Relaxed structures from a DFT study of one Na atom on free-standing monolayer h-BN with a six-atom hole (one ring)

They can include metastable forms and reference structures, such as a clean host or a free molecule. Learned potentials proposed many of the starting structures, and made any amorphous part.

A slab (B33N33Na, net moment 1 μB), relaxed in r2SCAN+rVV10:
67
Lattice="14.9964 0 0 -7.4982 12.9873 0 0 0 14" pbc="T T F"
Na 0.317 0.184 7.014
N 3.76 0.724 7.022
N 6.25 0.72 7.004
N 8.736 0.716 6.983
N 11.223 0.697 6.97
B 5.001 1.44 7.014
B 7.483 1.438 6.993
B 9.947 1.446 6.973
B 2.573 1.486 7.023
B 12.168 1.637 6.967
N -0.008 2.817 6.995
N 2.506 2.896 7.019
N 5 2.888 7.014
N 7.494 2.885 6.993
N 9.989 2.89 6.972
N 12.504 2.924 6.966
B -1.151 3.593 6.983
B 1.194 3.558 7.007
B 3.747 3.612 7.018
B 6.239 3.603 7.007
B 8.731 3.61 6.986
B 11.218 3.646 6.972
N 1.244 5.038 7.007
N 6.245 5.049 7.012
N -1.243 5.052 6.987
N 3.747 5.054 7.018
N 8.746 5.05 6.994
N 11.246 5.062 6.981
B -2.478 5.777 6.988
B 0.009 5.771 6.999
B 2.484 5.763 7.014
B 4.986 5.763 7.018
B 7.491 5.758 7.009
B 9.996 5.773 6.993
N -2.496 7.218 6.997
N 0.002 7.218 7.001
N 2.497 7.215 7.013
N 4.987 7.209 7.023
N 7.496 7.207 7.02
N 10.006 7.21 7.006
B -1.242 7.942 7.001
B 1.247 7.938 7.007
B 3.735 7.948 7.018
B 6.225 7.893 7.027
B 8.766 7.894 7.018
B -3.736 7.954 7.006
N -3.746 9.386 7.014
N -1.247 9.381 7.004
N 1.247 9.379 7.004
N 3.749 9.389 7.015
N 6.214 9.373 7.034
N 8.783 9.369 7.028
B 7.5 9.721 7.033
B -2.497 10.111 7.01
B -0.001 10.1 7.002
B 2.495 10.099 7.004
B -4.963 10.196 7.022
B 4.969 10.191 7.018
N -2.514 11.547 7.013
N -0.002 11.543 6.999
N 2.506 11.541 6.993
N -5.064 11.574 7.024
N 5.062 11.582 7.005
B -3.821 12.244 7.02
B 1.252 12.25 6.991
B 3.811 12.196 6.99
B -1.266 12.259 7.005

A slab (B33N33Na, net moment 1 μB), relaxed in r2SCAN+rVV10:
67
Lattice="14.9964 0 0 -7.4982 12.9873 0 0 0 14" pbc="T T F"
N 3.775 0.696 7.009
N 6.257 0.716 7.007
N 8.736 0.716 7.013
N 11.217 0.696 7.023
B 5.044 1.448 7.009
B 7.496 1.443 7.011
B 9.949 1.448 7.02
B 2.828 1.63 7.007
B 12.164 1.63 7.024
N -0.002 2.811 7.008
N 2.487 2.919 7.002
N 5.004 2.891 7.007
N 7.496 2.887 7.012
N 9.989 2.891 7.021
N 12.506 2.919 7.022
B -1.159 3.588 7.01
B 1.155 3.588 7.001
B 3.775 3.649 7.001
B 6.256 3.621 7.005
B 8.737 3.621 7.012
B 11.218 3.649 7.018
N -1.244 5.045 7.001
N 1.241 5.045 6.993
N 3.748 5.063 6.993
N 6.247 5.054 6.996
N 8.746 5.054 7.003
N 11.245 5.063 7.007
B -2.485 5.778 6.998
B -0.002 5.776 6.991
B 2.482 5.778 6.988
B 5 5.787 6.989
B 7.496 5.781 6.993
B 9.993 5.787 6.999
N -2.501 7.217 6.988
N -0.002 7.217 6.982
N 2.497 7.217 6.98
N 4.994 7.214 6.98
N 7.496 7.213 6.982
N 9.999 7.214 6.987
B -1.25 7.938 6.983
B 1.246 7.938 6.98
B 6.242 7.936 6.978
B 8.75 7.935 6.981
B -3.752 7.954 6.985
B 3.749 7.954 6.979
N -3.76 9.39 6.982
N -1.251 9.376 6.981
N 1.247 9.376 6.98
N 3.756 9.39 6.98
N 6.243 9.368 6.976
N 8.75 9.368 6.977
B 7.496 10.015 6.977
B -2.508 10.094 6.985
B -0.002 10.091 6.984
B 2.504 10.094 6.985
B -5.017 10.173 6.982
B 5.013 10.173 6.983
N -2.504 11.537 6.993
N -0.002 11.539 6.994
N 2.501 11.537 6.997
N -5.058 11.585 6.989
N 5.054 11.585 6.993
B -3.814 12.186 6.996
B -1.259 12.244 6.998
B 1.255 12.244 7.002
B 3.81 12.186 7.003
Na 7.496 12.621 6.987
